Relaxed crystal structures

SrH2 (Pnma), relaxed in PBE:
{"group": "Pnma", "cell": {"a": 6.361, "b": 3.857, "c": 7.301}, "sites": [["Sr", "4c", 0.2393, 0.25, 0.1108], ["H", "4c", 0.3553, 0.25, 0.4276], ["H", "4c", 0.4736, 0.25, 0.822]]}

YH (P4/mmm), relaxed in PBE:
{"group": "P4/mmm", "cell": {"a": 3.609, "c": 10.815}, "sites": [["Y", "1a", 0, 0, 0], ["Y", "2h", 0.5, 0.5, 0.2456], ["Y", "1b", 0, 0, 0.5], ["H", "4i", 0, 0.5, 0.1225]]}

Y3MgH4 (P-3m1), relaxed in PBE:
{"group": "P-3m1", "cell": {"a": 3.646, "c": 11.383}, "sites": [["Y", "1a", 0, 0, 0], ["Y", "2d", "1/3", "2/3", 0.261], ["Mg", "1b", 0, 0, 0.5], ["H", "2d", "1/3", "2/3", 0.0673], ["H", "2c", 0, 0, 0.1979]]}

YH (P-3m1), relaxed in PBE:
{"group": "P-3m1", "cell": {"a": 3.65, "c": 12.101}, "sites": [["Y", "1a", 0, 0, 0], ["Y", "2d", "1/3", "2/3", 0.2468], ["Y", "1b", 0, 0, 0.5], ["H", "2d", "1/3", "2/3", 0.0632], ["H", "2c", 0, 0, 0.1861]]}

Sc3MgH4 (P4/mmm), relaxed in PBE:
{"group": "P4/mmm", "cell": {"a": 3.399, "c": 8.855}, "sites": [["Sc", "1a", 0, 0, 0], ["Sc", "2h", 0.5, 0.5, 0.2613], ["Mg", "1b", 0, 0, 0.5], ["H", "4i", 0, 0.5, 0.1343]]}

Y3MgH5 (P4/nmm), relaxed in PBE:
{"group": "P4/nmm", "origin": 2, "cell": {"a": 3.679, "c": 18.856}, "sites": [["Y", "2c", 0.25, 0.25, 0.0689], ["Y", "2c", 0.25, 0.25, 0.7933], ["Y", "2c", 0.25, 0.25, 0.3419], ["Mg", "2c", 0.25, 0.25, 0.5419], ["H", "2a", 0.75, 0.25, 0], ["H", "4f", 0.75, 0.25, 0.1381], ["H", "4f", 0.75, 0.25, 0.2764]]}
